Relaxed surfaces of BaPd (Cmcm)

Miller indices refer to the conventional cell with roughly a = 4.3 Å, b = 11.8 Å, c = 4.7 Å. A slab's termination, or an adsorbate's site, needn't be the most stable one. Unless it was free, the lattice is the bulk crystal's, which may come from another functional.

A (010) slab (6 Ba and 6 Pd atoms), relaxed in r2SCAN:
12
Lattice="4.4264 0 0 0 4.6795 0 0 0 30.8852" pbc="T T F"
Ba 0 1.17 7.849
Pd 2.213 3.51 8.811
Pd 2.213 1.17 10.307
Ba 0 3.51 11.171
Ba 2.213 1.17 13.814
Pd 0 3.51 14.628
Pd 0 1.17 16.257
Ba 2.213 3.51 17.071
Ba 0 1.17 19.714
Pd 2.213 3.51 20.579
Pd 2.213 1.17 22.074
Ba 0 3.51 23.036

A (111) slab (10 Ba and 10 Pd atoms), relaxed in r2SCAN:
20
Lattice="6.3151 0 0 -1.5513 6.2517 0 0 0 29.3355" pbc="T T F"
Ba 1.49 3.056 8.054
Pd 0.032 5.974 8.266
Ba 4.78 0.482 8.815
Pd 4.723 3.801 9.058
Pd 0.021 2.448 10.947
Ba -0.014 5.756 11.279
Ba 3.249 3.24 11.879
Pd 4.791 0.31 12.122
Pd 4.753 5.198 14.138
Ba -0.036 2.257 14.299
Ba 1.698 5.99 15.037
Pd 3.223 3.049 15.198
Pd 4.737 1.686 17.213
Ba 4.727 5.007 17.457
Ba 1.676 2.491 18.056
Pd 1.64 5.8 18.388
Pd 3.253 4.446 20.278
Ba 4.748 1.513 20.52
Pd 1.629 2.273 21.069
Ba 0.171 5.192 21.282

A (221) slab (28 Ba and 28 Pd atoms), relaxed in r2SCAN:
56
Lattice="11.2902 0 0 -5.3292 11.4508 0 0 0 29.491" pbc="T T F"
Ba 4.438 0.377 8.611
Ba 1.774 6.103 8.611
Ba 0.309 1.861 9.023
Ba -2.356 7.586 9.023
Pd -0.615 4.865 9.523
Pd -3.28 10.59 9.523
Pd 5.759 2.543 10.102
Pd 3.026 3.078 10.072
Pd 3.095 8.268 10.102
Pd 0.361 8.804 10.072
Ba 4.907 5.591 10.982
Ba 2.243 11.316 10.982
Ba 8.425 3.833 11.197
Ba 5.76 9.558 11.197
Pd 1.903 0.908 11.571
Pd -0.761 6.633 11.571
Pd 10.341 1.182 12
Pd 7.677 6.907 12
Ba 1.005 3.929 12.51
Ba -1.659 9.654 12.51
Ba 4.587 2.147 12.918
Ba 1.922 7.873 12.918
Pd 6.586 4.745 13.699
Pd 3.921 10.471 13.699
Pd 3.787 5.14 13.967
Pd 1.123 10.865 13.967
Ba 0.766 0.455 14.65
Ba -1.898 6.181 14.65
Ba 8.361 1.972 14.75
Ba 5.696 7.697 14.75
Pd 2.675 3.013 15.433
Pd 0.01 8.738 15.433
Pd -0.124 3.407 15.701
Pd -2.788 9.132 15.701
Ba 4.54 0.279 16.482
Ba 1.876 6.005 16.482
Ba 5.457 4.223 16.89
Ba 2.792 9.949 16.89
Pd 10.076 1.245 17.4
Pd 7.411 6.971 17.4
Pd 7.223 1.519 17.829
Pd 4.559 7.245 17.829
Ba -1.963 4.319 18.203
Ba -4.627 10.045 18.203
Ba 1.555 2.562 18.418
Ba -1.11 8.287 18.418
Pd 3.437 5.074 19.328
Pd 0.703 5.609 19.298
Pd 0.772 10.799 19.328
Pd -1.961 11.335 19.298
Pd 7.077 3.287 19.877
Pd 4.413 9.013 19.877
Ba 8.818 0.566 20.377
Ba 6.153 6.291 20.377
Ba 4.689 2.05 20.789
Ba 2.024 7.775 20.789

A (112) slab (14 Ba and 14 Pd atoms), relaxed in r2SCAN:
28
Lattice="6.3151 0 0 -3.1025 9.5206 0 0 0 29.7821" pbc="T T F"
Pd -1.258 8.494 8.413
Ba 5.064 0.091 8.468
Ba -0.009 5.845 8.954
Pd 3.193 6.878 9.717
Pd -0.082 2.721 10.124
Ba 3.185 3.694 10.511
Ba -1.482 9.461 11.201
Pd 4.779 0.983 11.709
Pd -1.511 6.22 11.94
Ba 1.716 7.292 12.519
Ba -0.052 3.567 13.159
Pd 3.205 4.554 13.69
Pd -0.026 0.344 14.033
Ba 3.241 1.411 14.656
Ba -1.58 7.12 15.126
Pd 1.687 8.187 15.75
Pd 4.772 3.977 16.092
Ba 1.713 4.964 16.623
Ba -0.055 1.239 17.263
Pd 3.172 2.311 17.842
Pd 3.197 7.548 18.073
Ba 0.041 8.591 18.581
Ba -1.524 4.837 19.271
Pd 1.743 5.81 19.658
Pd 4.783 1.653 20.065
Ba 1.67 2.686 20.828
Ba 2.912 8.44 21.314
Pd 2.919 0.037 21.369

A (001) slab (6 Ba and 6 Pd atoms), relaxed in r2SCAN:
12
Lattice="4.4264 0 0 -2.2132 5.9146 0 0 0 27.4987" pbc="T T F"
Ba 0 1.409 7.821
Pd 0 5.005 8.186
Pd 2.213 0.876 10.261
Ba 2.213 4.21 10.264
Ba 0 1.619 12.576
Pd 0 5.101 12.577
Pd 2.213 0.814 14.922
Ba 2.213 4.296 14.923
Ba 0 1.704 17.234
Pd 0 5.039 17.238
Pd 2.213 0.909 19.312
Ba 2.213 4.505 19.678

A (011) slab (14 Ba and 14 Pd atoms), relaxed in r2SCAN:
28
Lattice="4.4264 0 0 0 12.7211 0 0 0 31.6303" pbc="T T F"
Ba 2.213 1.488 8.145
Pd 0 3.264 8.881
Ba 2.213 5.697 9.612
Pd 2.213 12.076 10.308
Ba 0 9.969 10.819
Pd 0 4.372 11.248
Ba 0 1.156 11.846
Pd 0 6.863 12.191
Pd 2.213 11.476 12.935
Ba 2.213 4.421 13.428
Ba 2.213 8.295 14.024
Pd 2.213 1.179 14.42
Pd 0 6.071 15.049
Ba 0 11.673 15.259
Ba 0 2.769 16.371
Pd 0 8.372 16.582
Pd 2.213 0.543 17.211
Ba 2.213 6.148 17.606
Ba 2.213 10.022 18.202
Pd 2.213 2.966 18.695
Pd 0 7.579 19.439
Ba 0 0.565 19.784
Pd 0 10.07 20.382
Ba 0 4.473 20.811
Pd 2.213 2.366 21.322
Ba 2.213 8.745 22.018
Pd 0 11.178 22.75
Ba 2.213 0.233 23.485

A (120) slab (14 Ba and 14 Pd atoms), relaxed in r2SCAN:
28
Lattice="4.6795 0 0 0 14.7749 0 0 0 28.0244" pbc="T T F"
Ba 1.17 6.812 7.991
Pd 1.17 3.852 8.751
Pd 3.51 4.973 9.329
Ba 3.51 1.629 9.385
Ba 1.17 12.261 9.53
Pd 1.17 9.213 10.048
Pd 3.51 10.675 10.829
Ba 3.51 7.381 11.309
Pd 1.17 0.659 11.557
Ba 1.17 3.985 11.706
Pd 3.51 1.913 12.679
Ba 3.51 13.522 12.938
Ba 1.17 10.034 13.115
Pd 1.17 6.726 13.594
Pd 3.51 8.049 14.43
Ba 3.51 4.741 14.909
Ba 1.17 1.253 15.087
Pd 1.17 12.862 15.346
Ba 3.51 10.79 16.319
Pd 3.51 14.116 16.467
Ba 1.17 7.393 16.716
Pd 1.17 4.1 17.196
Pd 3.51 5.562 17.976
Ba 3.51 2.514 18.495
Ba 1.17 13.146 18.639
Pd 1.17 9.802 18.695
Pd 3.51 10.923 19.274
Ba 3.51 7.963 20.033

A (120) slab (20 Ba and 20 Pd atoms), relaxed in r2SCAN:
40
Lattice="4.6795 0 0 0 14.7749 0 0 0 33.3402" pbc="T T F"
Ba 1.17 6.915 8.039
Pd 1.17 3.95 8.745
Ba 3.51 1.683 9.314
Pd 3.51 5.026 9.35
Ba 1.17 12.234 9.5
Pd 1.17 9.218 10.147
Pd 3.51 10.645 10.846
Pd 1.17 0.658 11.44
Ba 3.51 7.371 11.412
Ba 1.17 4.004 11.702
Pd 3.51 1.924 12.587
Ba 3.51 13.488 12.81
Ba 1.17 10.025 13.222
Pd 1.17 6.719 13.712
Pd 3.51 8.031 14.591
Ba 1.17 1.261 14.895
Ba 3.51 4.737 14.987
Pd 1.17 12.801 15.143
Pd 3.51 14.105 16.138
Ba 3.51 10.82 16.48
Ba 1.17 7.365 16.86
Pd 1.17 4.08 17.202
Pd 3.51 5.383 18.197
Ba 3.51 2.148 18.446
Ba 1.17 13.447 18.353
Pd 1.17 10.153 18.749
Pd 3.51 11.466 19.628
Ba 3.51 8.159 20.118
Ba 1.17 4.696 20.531
Pd 1.17 1.485 20.753
Ba 3.51 14.18 21.638
Pd 3.51 2.751 21.9
Ba 1.17 10.814 21.928
Pd 1.17 7.539 22.495
Pd 3.51 8.966 23.193
Ba 3.51 5.951 23.84
Ba 1.17 1.726 24.026
Pd 1.17 13.158 23.991
Pd 3.51 14.235 24.595
Ba 3.51 11.269 25.302

A (113) slab (16 Ba and 16 Pd atoms), relaxed in r2SCAN:
32
Lattice="6.3151 0 0 1.6613 13.2881 0 0 0 28.0077" pbc="T T F"
Ba 6.77 13.133 8.336
Pd 3.53 12.033 8.429
Ba 4.766 9.511 9.358
Pd 6.434 2.557 9.652
Ba 3.441 3.814 9.684
Pd 1.668 10.643 9.977
Ba 1.669 0.159 11.048
Pd 4.671 6.59 10.953
Ba 1.628 7.647 11.225
Pd 4.784 1.25 11.39
Pd 3.268 10.35 12.265
Ba 6.338 4.01 12.392
Ba 6.484 11.512 12.684
Pd 3.211 5.106 12.787
Pd 6.323 1.016 13.801
Ba 4.696 7.888 13.829
Ba 3.28 2.104 14.179
Pd 1.653 8.976 14.206
Pd 4.765 4.886 15.221
Ba 3.153 11.768 15.324
Ba 1.639 5.982 15.616
Pd 6.37 12.93 15.743
Pd 3.192 8.742 16.617
Ba 6.349 2.345 16.783
Ba 6.307 9.834 16.96
Pd 3.306 3.402 17.055
Pd 1.655 12.638 18.03
Ba 4.535 6.178 18.323
Pd 1.542 7.436 18.356
Ba 3.211 0.481 18.649
Pd 6.108 11.248 19.579
Ba 2.867 10.147 19.672

A (113) slab (16 Ba and 16 Pd atoms), relaxed in r2SCAN:
32
Lattice="6.3151 0 0 1.6613 13.2881 0 0 0 26.5478" pbc="T T F"
Ba 6.297 5.536 8.048
Ba 6.718 13.168 8.291
Pd 3.478 12.228 8.393
Pd 3.154 6.434 8.675
Ba 4.577 9.522 9.23
Pd 6.272 2.703 9.512
Ba 3.17 3.614 9.808
Pd 1.626 10.74 9.947
Pd 4.852 6.494 10.811
Ba 1.615 0.106 11.081
Ba 1.669 7.676 11.213
Pd 4.825 1.217 11.379
Pd 3.228 10.366 12.273
Ba 6.255 4.025 12.37
Pd 3.218 5.127 12.73
Ba 6.457 11.47 12.692
Pd 6.309 0.985 13.818
Ba 4.732 7.93 13.856
Ba 3.273 2.088 14.177
Pd 1.645 9.035 14.275
Pd 4.703 4.895 15.169
Ba 3.205 11.725 15.335
Ba 1.598 6.007 15.467
Pd 6.337 12.906 15.736
Pd 3.248 8.66 16.601
Ba 6.358 2.498 16.74
Pd 3.256 3.409 17.036
Ba 6.612 9.878 17.317
Pd 1.719 12.966 17.873
Pd 1.396 7.172 18.155
Ba 4.471 6.233 18.257
Ba 3.231 0.576 18.5

A (150) slab (14 Ba and 14 Pd atoms), relaxed in r2SCAN:
28
Lattice="4.6795 0 0 0 12.5474 0 0 0 29.7587" pbc="T T F"
Ba 3.51 7.053 8.27
Pd 1.17 9.146 8.478
Ba 1.17 12.126 8.771
Pd 3.51 10.157 9.522
Pd 1.17 5.597 10.126
Ba 3.51 3.239 10.196
Ba 1.17 8.542 11.382
Pd 3.51 6.222 11.528
Pd 1.17 1.556 11.791
Ba 3.51 11.813 12.298
Ba 1.17 4.616 13.196
Pd 3.51 2.33 13.33
Pd 1.17 10.225 14.251
Ba 3.51 7.836 14.652
Ba 1.17 0.808 15.107
Pd 3.51 10.966 15.507
Pd 1.17 6.313 16.429
Ba 3.51 4.027 16.563
Ba 1.17 9.378 17.46
Pd 3.51 7.087 17.968
Pd 1.17 2.421 18.231
Ba 3.51 0.101 18.377
Pd 3.51 3.047 19.633
Ba 1.17 5.404 19.563
Pd 1.17 11.034 20.236
Ba 3.51 9.065 20.988
Pd 3.51 12.045 21.281
Ba 1.17 1.591 21.488
